Relaxed structures: Zn0.1875Cd0.125Mg0.6875S/MgS0.3125Se0.4375Te0.25 on Zn0.3125Mg0.6875Se(001)

Each layer is strained to the substrate's lattice, and an alloy is one quasirandom cell.

Bulk MgS0.3125Se0.4375Te0.25, strained in its (001) plane (16 Mg, 5 S, 7 Se and 4 Te atoms), relaxed in r2SCAN+rVV10:
32
Lattice="8.2647 0 0 0 8.2647 0 0 0 12.2494" pbc="T T T"
Mg 0.172 0.058 0.602
Mg 3.965 0.169 0.742
Mg 8.206 4.052 0.701
Mg 4.193 3.962 0.828
S 2.017 0.032 2.222
Te 6.251 0.025 2.222
Se 2.018 4.097 2.223
S 6.248 4.097 2.212
Mg 1.951 2.002 3.707
Mg 6.308 6.023 3.746
Mg 1.954 6.261 3.657
Mg 6.315 2.236 3.797
Se 0.021 2.075 5.375
Te 4.116 2.052 5.377
Se 0.016 6.209 5.37
Te 4.114 6.207 5.368
Mg 8.188 0.033 6.92
Mg 0.006 4.128 6.883
Mg 4.128 4.129 7.12
Mg 4.196 0.002 7.175
Se 1.99 0.065 8.489
S 6.266 0.055 8.504
Se 1.996 4.077 8.488
Se 6.27 4.076 8.505
Mg 6.325 6.262 9.841
Mg 1.95 6.193 9.869
Mg 6.207 2.003 10.066
Mg 2.05 2.089 10.095
S 0.002 2.075 11.467
S 4.124 2.082 11.467
Se 0.003 6.172 11.483
Te 4.139 6.179 11.469

A superlattice of the two layers (2 Cd, 41 Mg, 31 S, 10 Se, 7 Te and 5 Zn atoms), relaxed in r2SCAN:
96
Lattice="8.2647 0 0 0 8.2647 0 0 0 34.2573" pbc="T T T"
Mg 0.043 4.151 0.646
Zn 8.255 8.241 0.559
Zn 4.147 8.245 0.673
Mg 4.105 4.138 0.813
S 2.035 8.249 1.875
S 6.235 8.254 1.872
S 6.234 4.129 1.998
S 2.041 4.133 2.076
Mg 2.067 2.004 3.293
Mg 6.204 2.024 3.269
Mg 2.067 6.247 3.306
Mg 6.204 6.227 3.266
S 4.143 1.991 4.635
S 8.26 2.113 4.593
S 8.252 6.141 4.583
S 4.152 6.254 4.625
Mg 4.145 4.128 5.934
Zn 4.154 8.246 5.91
Mg 8.255 4.133 5.977
Cd 8.252 8.256 5.973
S 2.203 8.207 7.235
S 6.186 4.127 7.329
S 2.08 4.196 7.276
S 6.068 8.259 7.286
Mg 6.169 2.031 8.632
Mg 6.17 6.224 8.637
Cd 2.095 2.043 8.657
Mg 2.096 6.229 8.661
S 8.198 1.989 10.014
S 4.143 6.248 10.016
S 8.256 6.268 9.952
S 4.202 2.005 10.078
Mg 8.233 4.143 11.243
Mg 4.162 4.141 11.292
Zn 4.151 8.241 11.288
Zn 8.246 8.243 11.269
S 2.055 4.132 12.51
S 6.201 8.249 12.534
S 2.063 8.258 12.495
S 6.209 4.142 12.62
Mg 2.072 2.077 13.821
Mg 2.073 6.181 13.827
Mg 6.191 2.038 13.893
Mg 6.19 6.223 13.917
S 0.029 2.081 15.181
S 4.1 2.085 15.218
S 0.033 6.185 15.184
S 4.096 6.18 15.221
Mg 0.156 -0.001 16.468
Mg 3.966 8.262 16.527
Mg 4.165 4.136 16.618
Mg 8.23 4.136 16.55
S 6.229 4.147 18
S 2.031 8.261 18.032
Te 6.221 8.254 18.043
Se 2.03 4.149 18.063
Mg 1.963 1.997 19.467
Mg 6.294 2.254 19.544
Mg 1.954 6.282 19.509
Mg 6.304 6.014 19.592
Se 0.011 2.072 21.122
Te 4.115 2.065 21.156
Se 0.012 6.212 21.2
Te 4.114 6.217 21.206
Mg 8.184 0.053 22.709
Mg 0.018 4.103 22.661
Mg 4.128 4.119 22.922
Mg 4.202 0.033 22.972
Se 1.99 0.078 24.28
S 6.269 0.067 24.294
Se 1.993 4.079 24.277
Se 6.279 4.074 24.287
Mg 1.944 6.196 25.65
Mg 6.325 6.266 25.614
Mg 6.218 2.006 25.85
Mg 2.054 2.102 25.882
S 0.003 2.088 27.241
S 4.132 2.095 27.248
Te 4.139 6.178 27.249
Se 8.261 6.18 27.257
Mg 0.15 0.071 28.611
Mg 8.199 4.061 28.717
Mg 3.968 0.177 28.759
Mg 4.202 3.962 28.871
S 2.004 0.045 30.208
Te 6.248 0.04 30.243
Se 2.007 4.091 30.24
S 6.26 4.092 30.252
Mg 1.943 6.281 31.626
Mg 1.914 1.985 31.713
Mg 6.341 2.23 31.842
Mg 6.321 6.036 31.757
Te 4.097 6.206 33.319
Se 0.035 2.039 33.441
Te 4.095 2.046 33.36
Se 0.036 6.222 33.361
